Relaxed structures: I41md TaP(101) on I41/amd LuPO4(100)

4 cells of TaP(101) on 2 of LuPO4(100), with [010] along [010]; the film is strained by +1.1% and +0.0% in the plane and −0.3% along its normal. The learned potential PET-MAD placed the film on the substrate, for up to three pairs of terminations. DFT then relaxed up to 6 Å on each side of the interface, with the rest of the substrate held and the rest of the film rigid, and the same atoms of each slab alone.

The interface (24 Lu, 96 O, 56 P and 32 Ta atoms), relaxed in r2SCAN+rVV10:
208
Lattice="0 6.7079 0 -11.8254 0 0 0 0 46.08" pbc="T T F"
O -6.38 0.002 6.735
O -0.467 0.002 6.735
O -6.926 3.353 6.735
O -1.014 3.353 6.735
P -7.396 0 7.847
P -1.483 0 7.847
O -8.406 1.177 7.841
O -2.493 1.177 7.841
O -10.811 2.176 7.838
O -4.899 2.176 7.838
P -11.821 3.354 7.845
P -5.908 3.354 7.845
O -10.811 4.531 7.836
O -4.898 4.531 7.836
O -8.406 5.53 7.837
O -2.493 5.53 7.837
Lu -10.427 0.001 7.988
Lu -4.514 0.001 7.988
Lu -8.789 3.356 7.989
Lu -2.876 3.356 7.989
O -6.792 3.354 9.138
O -0.879 3.354 9.138
O -6.51 6.707 9.137
O -0.597 6.707 9.137
O -9.369 3.355 10.124
O -3.456 3.355 10.124
O -9.85 6.706 10.124
O -3.937 6.706 10.124
P -8.885 0 11.321
Lu -5.936 0.003 11.302
P -2.972 0 11.321
Lu -0.023 0.003 11.302
O -7.927 1.197 11.32
O -2.014 1.197 11.32
O -11.291 2.158 11.32
O -5.379 2.158 11.32
P -10.332 3.355 11.322
Lu -7.365 3.357 11.301
P -4.419 3.355 11.322
Lu -1.453 3.357 11.301
O -11.291 4.551 11.323
O -5.379 4.551 11.323
O -7.926 5.511 11.321
O -2.013 5.511 11.321
O -9.832 0 12.528
O -3.919 0 12.528
O -9.385 3.354 12.528
O -3.472 3.354 12.528
O -6.428 0 13.49
O -0.516 0 13.49
O -6.875 3.354 13.49
O -0.963 3.354 13.49
Lu -10.347 0 14.686
P -7.391 0 14.686
Lu -4.435 0 14.686
P -1.478 0 14.686
O -8.353 1.196 14.686
O -2.441 1.196 14.686
O -10.863 2.158 14.686
O -4.95 2.158 14.686
Lu -8.869 3.354 14.686
P -5.913 3.354 14.686
Lu -2.956 3.354 14.686
P 0 3.354 14.686
O -10.863 4.55 14.686
O -4.95 4.55 14.686
O -8.353 5.512 14.686
O -2.441 5.512 14.686
O -6.428 0 15.882
O -0.516 0 15.882
O -6.875 3.354 15.882
O -0.963 3.354 15.882
O -9.832 0 16.844
O -3.919 0 16.844
O -9.385 3.354 16.844
O -3.472 3.354 16.844
P -8.869 0 18.04
Lu -5.913 0 18.04
P -2.956 0 18.04
Lu 0 0 18.04
O -7.907 1.196 18.04
O -1.994 1.196 18.04
O -11.31 2.158 18.04
O -5.397 2.158 18.04
P -10.347 3.354 18.04
Lu -7.391 3.354 18.04
P -4.435 3.354 18.04
Lu -1.478 3.354 18.04
O -11.31 4.55 18.04
O -5.397 4.55 18.04
O -7.907 5.512 18.04
O -1.994 5.512 18.04
O -9.832 0 19.236
O -3.919 0 19.236
O -9.385 3.354 19.236
O -3.472 3.354 19.236
O -6.428 0 20.198
O -0.516 0 20.198
O -6.875 3.354 20.198
O -0.963 3.354 20.198
Lu -10.35 0 21.397
P -7.394 0.002 21.397
Lu -4.438 0 21.397
O -8.368 1.192 21.384
O -2.444 1.198 21.406
O -10.874 2.159 21.421
O -4.939 2.161 21.406
Lu -8.868 3.349 21.39
P -5.923 3.346 21.408
Lu -2.955 3.359 21.39
P -0.01 3.362 21.408
O -10.852 4.548 21.406
O -4.962 4.549 21.421
O -8.357 5.51 21.407
O -2.456 5.517 21.384
P -1.481 6.707 21.397
O -6.427 0.022 22.593
O -6.908 3.318 22.588
O -0.995 3.391 22.588
O -0.514 6.687 22.593
O -9.825 0.025 23.569
O -9.328 3.266 23.568
O -3.415 3.444 23.568
O -3.912 6.686 23.569
O -11.398 2.148 24.61
O -5.374 2.177 24.582
O -11.287 4.533 24.582
O -5.486 4.563 24.61
P -2.936 0.12 24.748
O -1.979 1.304 24.652
P -10.386 3.293 24.679
P -4.473 3.418 24.679
O -7.892 5.407 24.652
P -8.848 6.591 24.748
Lu -11.804 0.009 24.754
O -7.887 1.085 24.846
Lu -7.409 3.268 24.787
Lu -1.496 3.443 24.787
O -1.974 5.625 24.847
Lu -5.891 6.701 24.754
O -3.901 0.272 25.936
O -9.814 6.439 25.936
O -9.53 3.155 25.962
O -3.617 3.556 25.962
P -0.329 0.899 27.486
P -6.256 2.486 27.465
P -0.343 4.227 27.465
P -6.242 5.814 27.486
Ta -4.409 0.726 28.002
Ta -10.301 2.608 27.992
Ta -4.389 4.106 27.992
Ta -10.321 5.987 28.002
Ta -7.539 0.823 28.821
Ta -1.616 2.551 28.823
Ta -7.529 4.163 28.823
Ta -1.626 5.891 28.821
P -9.861 0.891 29.782
P -3.949 2.469 29.763
P -9.862 4.244 29.763
P -3.948 5.822 29.781
P -1.224 0.853 30.644
P -7.135 2.504 30.65
P -1.223 4.209 30.65
P -7.136 5.86 30.644
Ta -5.314 0.824 31.133
Ta -11.229 2.537 31.13
Ta -5.316 4.176 31.129
Ta -11.227 5.89 31.133
Ta -8.525 0.837 31.927
Ta -2.614 2.522 31.925
Ta -8.526 4.192 31.925
Ta -2.612 5.877 31.927
P -10.809 0.841 32.993
P -4.896 2.518 32.993
P -10.809 4.194 32.993
P -4.896 5.871 32.993
P -2.172 0.841 33.791
P -8.085 2.518 33.791
P -2.172 4.195 33.791
P -8.085 5.872 33.791
Ta -6.273 0.843 34.293
Ta -0.36 2.52 34.293
Ta -6.273 4.197 34.293
Ta -0.36 5.874 34.293
Ta -9.437 0.841 35.111
Ta -3.524 2.518 35.111
Ta -9.437 4.195 35.111
Ta -3.524 5.872 35.111
P -11.761 0.843 36.099
P -5.848 2.52 36.099
P -11.761 4.197 36.099
P -5.848 5.874 36.099
P -3.101 0.841 37.038
P -9.013 2.518 37.038
P -3.101 4.195 37.038
P -9.013 5.872 37.038
Ta -7.143 0.843 37.512
Ta -1.231 2.52 37.512
Ta -7.143 4.197 37.512
Ta -1.231 5.874 37.512
Ta -10.509 0.84 38.123
Ta -4.596 2.517 38.123
Ta -10.509 4.194 38.123
Ta -4.596 5.871 38.123
P -0.725 0.846 39.354
P -6.638 2.523 39.354
P -0.725 4.2 39.354
P -6.638 5.877 39.354

The strained slab of I41md TaP(101) alone (32 P and 32 Ta atoms), relaxed in r2SCAN+rVV10:
64
Lattice="0 6.7079 0 -11.8254 0 0 0 0 25.6" pbc="T T F"
P -0.314 0.843 6.88
P -6.227 2.519 6.88
P -0.314 4.196 6.88
P -6.227 5.873 6.88
Ta -4.504 0.843 7.476
Ta -10.416 2.519 7.476
Ta -4.504 4.196 7.476
Ta -10.416 5.874 7.476
Ta -7.601 0.842 8.151
Ta -1.688 2.519 8.151
Ta -7.601 4.196 8.151
Ta -1.688 5.873 8.151
P -9.88 0.843 9.207
P -3.967 2.519 9.207
P -9.88 4.196 9.207
P -3.967 5.873 9.207
P -1.261 0.842 10.002
P -7.174 2.519 10.002
P -1.261 4.196 10.002
P -7.173 5.873 10.002
Ta -5.346 0.842 10.521
Ta -11.259 2.519 10.521
Ta -5.346 4.196 10.521
Ta -11.259 5.873 10.521
Ta -8.54 0.842 11.322
Ta -2.628 2.519 11.322
Ta -8.54 4.196 11.322
Ta -2.628 5.873 11.322
P -10.828 0.842 12.389
P -4.915 2.519 12.389
P -10.828 4.196 12.389
P -4.915 5.873 12.389
P -2.192 0.843 13.187
P -8.104 2.52 13.187
P -2.192 4.197 13.187
P -8.104 5.874 13.187
Ta -6.292 0.844 13.689
Ta -0.38 2.521 13.689
Ta -6.292 4.198 13.689
Ta -0.38 5.875 13.689
Ta -9.456 0.842 14.507
Ta -3.544 2.519 14.507
Ta -9.456 4.196 14.507
Ta -3.544 5.873 14.507
P -11.78 0.844 15.495
P -5.868 2.521 15.495
P -11.78 4.198 15.495
P -5.868 5.875 15.495
P -3.12 0.842 16.434
P -9.033 2.519 16.434
P -3.12 4.196 16.434
P -9.033 5.873 16.434
Ta -7.163 0.844 16.907
Ta -1.25 2.521 16.907
Ta -7.163 4.198 16.907
Ta -1.25 5.875 16.907
Ta -10.528 0.841 17.518
Ta -4.615 2.518 17.518
Ta -10.528 4.195 17.518
Ta -4.615 5.872 17.518
P -0.745 0.847 18.75
P -6.657 2.524 18.75
P -0.745 4.201 18.75
P -6.657 5.878 18.75

The interface (24 Lu, 96 O, 56 P and 32 Ta atoms), relaxed in r2SCAN+rVV10:
208
Lattice="0 6.7079 0 -11.8254 0 0 0 0 46.08" pbc="T T F"
O -6.38 0.002 6.847
O -0.467 0.002 6.847
O -6.926 3.353 6.847
O -1.014 3.353 6.847
O -10.811 4.531 7.948
O -4.898 4.531 7.948
O -8.406 5.53 7.95
O -2.493 5.53 7.95
P -7.396 0 7.959
P -1.483 0 7.959
O -8.406 1.177 7.953
O -2.493 1.177 7.953
O -10.811 2.176 7.95
O -4.899 2.176 7.95
P -11.821 3.354 7.958
P -5.908 3.354 7.958
Lu -10.427 0.001 8.1
Lu -4.514 0.001 8.1
Lu -8.789 3.356 8.102
Lu -2.876 3.356 8.102
O -6.51 6.707 9.25
O -0.597 6.707 9.25
O -6.792 3.354 9.25
O -0.879 3.354 9.25
O -9.369 3.355 10.236
O -3.456 3.355 10.236
O -9.85 6.706 10.237
O -3.937 6.706 10.237
P -8.885 0 11.434
Lu -5.936 0.003 11.414
P -2.972 0 11.434
Lu -0.023 0.003 11.414
O -7.927 1.197 11.432
O -2.014 1.197 11.432
O -11.291 2.158 11.433
O -5.379 2.158 11.433
P -10.332 3.355 11.435
Lu -7.365 3.357 11.414
P -4.419 3.355 11.435
Lu -1.453 3.357 11.414
O -11.291 4.551 11.435
O -5.379 4.551 11.435
O -7.926 5.511 11.434
O -2.013 5.511 11.434
O -9.832 0 12.64
O -3.919 0 12.64
O -9.385 3.354 12.64
O -3.472 3.354 12.64
O -6.428 0 13.603
O -0.516 0 13.603
O -6.875 3.354 13.603
O -0.963 3.354 13.603
Lu -10.347 0 14.798
P -7.391 0 14.798
Lu -4.435 0 14.798
P -1.478 0 14.798
O -8.353 1.196 14.798
O -2.441 1.196 14.798
O -10.863 2.158 14.798
O -4.95 2.158 14.798
Lu -8.869 3.354 14.798
P -5.913 3.354 14.798
Lu -2.956 3.354 14.798
P 0 3.354 14.798
O -10.863 4.55 14.798
O -4.95 4.55 14.798
O -8.353 5.512 14.798
O -2.441 5.512 14.798
O -6.428 0 15.994
O -0.516 0 15.994
O -6.875 3.354 15.994
O -0.963 3.354 15.994
O -9.832 0 16.957
O -3.919 0 16.957
O -9.385 3.354 16.957
O -3.472 3.354 16.957
P -8.869 0 18.152
Lu -5.913 0 18.152
P -2.956 0 18.152
Lu 0 0 18.152
O -7.907 1.196 18.152
O -1.994 1.196 18.152
O -11.31 2.158 18.152
O -5.397 2.158 18.152
P -10.347 3.354 18.152
Lu -7.391 3.354 18.152
P -4.435 3.354 18.152
Lu -1.478 3.354 18.152
O -11.31 4.55 18.152
O -5.397 4.55 18.152
O -7.907 5.512 18.152
O -1.994 5.512 18.152
O -9.832 0 19.348
O -3.919 0 19.348
O -9.385 3.354 19.348
O -3.472 3.354 19.348
O -6.428 0 20.311
O -0.516 0 20.311
O -6.875 3.354 20.311
O -0.963 3.354 20.311
P -7.382 0.001 21.515
Lu -4.423 0.001 21.507
O -8.351 1.196 21.518
O -2.433 1.197 21.514
O -10.86 2.157 21.513
O -4.949 2.156 21.506
Lu -8.874 3.355 21.509
P -5.914 3.354 21.51
Lu -2.961 3.352 21.509
P -0.001 3.353 21.51
O -10.862 4.551 21.507
O -4.947 4.551 21.514
O -8.345 5.51 21.513
O -2.438 5.511 21.517
Lu -10.336 6.706 21.507
P -1.47 6.706 21.515
O -6.403 0.004 22.706
O -6.886 3.352 22.706
O -0.973 3.355 22.706
O -0.49 6.702 22.706
O -3.884 0.042 23.658
O -3.493 3.313 23.663
O -9.405 3.391 23.662
O -9.796 6.662 23.658
Lu -5.847 0.038 24.849
O -7.875 1.209 24.834
O -11.317 2.127 24.839
Lu -1.515 3.321 24.841
Lu -7.427 3.382 24.841
O -5.404 4.577 24.841
O -1.962 5.494 24.832
Lu -11.761 6.666 24.848
P -8.848 0.01 24.887
O -1.923 1.157 24.917
P -10.339 3.322 24.9
P -4.426 3.382 24.901
O -7.836 5.546 24.919
P -2.935 6.693 24.886
O -5.438 2.207 24.951
O -11.351 4.496 24.95
O -9.828 0.006 26.051
O -9.349 3.3 26.056
O -3.435 3.403 26.056
O -3.913 6.698 26.051
P -6.662 0.769 27.768
P -0.765 2.533 27.771
P -6.678 4.142 27.771
P -0.751 5.907 27.768
P -9.874 0.828 28.648
P -3.963 2.485 28.628
P -9.874 4.19 28.629
P -3.963 5.847 28.647
Ta -2.148 0.845 29.072
Ta -8.053 2.465 29.057
Ta -2.141 4.21 29.055
Ta -8.059 5.83 29.073
Ta -5.331 0.826 29.825
Ta -11.251 2.505 29.806
Ta -5.338 4.17 29.807
Ta -11.244 5.849 29.823
P -7.619 0.818 30.938
P -1.709 2.509 30.935
P -7.621 4.165 30.935
P -1.706 5.856 30.937
P -10.821 0.822 31.739
P -4.905 2.503 31.741
P -10.818 4.172 31.74
P -4.908 5.853 31.739
Ta -3.088 0.823 32.259
Ta -9.001 2.494 32.262
Ta -3.087 4.177 32.262
Ta -9.001 5.848 32.259
Ta -6.267 0.825 33.066
Ta -0.355 2.502 33.066
Ta -6.267 4.179 33.066
Ta -0.355 5.856 33.066
P -8.563 0.814 34.12
P -2.651 2.491 34.12
P -8.563 4.168 34.12
P -2.651 5.845 34.12
P -11.815 0.82 34.926
P -5.902 2.497 34.926
P -11.815 4.174 34.926
P -5.902 5.851 34.926
Ta -4.064 0.819 35.377
Ta -9.977 2.496 35.377
Ta -4.064 4.173 35.377
Ta -9.977 5.85 35.377
Ta -7.222 0.818 36.28
Ta -1.31 2.495 36.28
Ta -7.222 4.172 36.28
Ta -1.31 5.849 36.28
P -9.571 0.821 37.157
P -3.658 2.498 37.157
P -9.571 4.175 37.157
P -3.658 5.852 37.157
P -0.888 0.818 38.282
P -6.801 2.495 38.282
P -0.888 4.172 38.282
P -6.801 5.849 38.282
Ta -4.859 0.82 38.543
Ta -10.771 2.497 38.543
Ta -4.859 4.174 38.543
Ta -10.771 5.851 38.543
Ta -8.464 0.82 39.221
Ta -2.551 2.497 39.221
Ta -8.464 4.174 39.221
Ta -2.551 5.851 39.221

The strained slab of I41md TaP(101) alone (32 P and 32 Ta atoms), relaxed in r2SCAN+rVV10:
64
Lattice="0 6.7079 0 -11.8254 0 0 0 0 25.6" pbc="T T F"
P -6.527 0.82 7.106
P -0.615 2.497 7.106
P -6.527 4.174 7.106
P -0.615 5.851 7.106
P -9.755 0.82 7.825
P -3.842 2.497 7.825
P -9.755 4.174 7.825
P -3.842 5.851 7.825
Ta -2.024 0.82 8.362
Ta -7.937 2.497 8.362
Ta -2.024 4.174 8.362
Ta -7.937 5.851 8.362
Ta -5.189 0.82 9.11
Ta -11.102 2.497 9.11
Ta -5.189 4.174 9.11
Ta -11.102 5.851 9.11
P -7.488 0.82 10.227
P -1.575 2.497 10.227
P -7.488 4.174 10.227
P -1.575 5.851 10.227
P -10.685 0.82 11.032
P -4.772 2.497 11.032
P -10.685 4.174 11.032
P -4.772 5.851 11.032
Ta -2.954 0.818 11.557
Ta -8.867 2.495 11.557
Ta -2.954 4.172 11.557
Ta -8.867 5.849 11.557
Ta -6.135 0.823 12.36
Ta -0.222 2.5 12.36
Ta -6.135 4.177 12.36
Ta -0.222 5.854 12.36
P -8.431 0.812 13.414
P -2.518 2.489 13.414
P -8.431 4.166 13.414
P -2.518 5.843 13.414
P -11.682 0.818 14.221
P -5.77 2.495 14.221
P -11.682 4.172 14.221
P -5.77 5.849 14.221
Ta -3.932 0.817 14.672
Ta -9.845 2.494 14.672
Ta -3.932 4.171 14.672
Ta -9.845 5.848 14.672
Ta -7.09 0.816 15.575
Ta -1.177 2.493 15.575
Ta -7.09 4.17 15.575
Ta -1.177 5.847 15.575
P -9.438 0.819 16.452
P -3.526 2.496 16.452
P -9.438 4.173 16.452
P -3.526 5.85 16.452
P -0.756 0.817 17.577
P -6.669 2.494 17.577
P -0.756 4.171 17.577
P -6.669 5.848 17.577
Ta -4.726 0.819 17.838
Ta -10.639 2.495 17.838
Ta -4.726 4.172 17.838
Ta -10.639 5.849 17.838
Ta -8.332 0.819 18.516
Ta -2.419 2.496 18.516
Ta -8.332 4.173 18.516
Ta -2.419 5.85 18.516
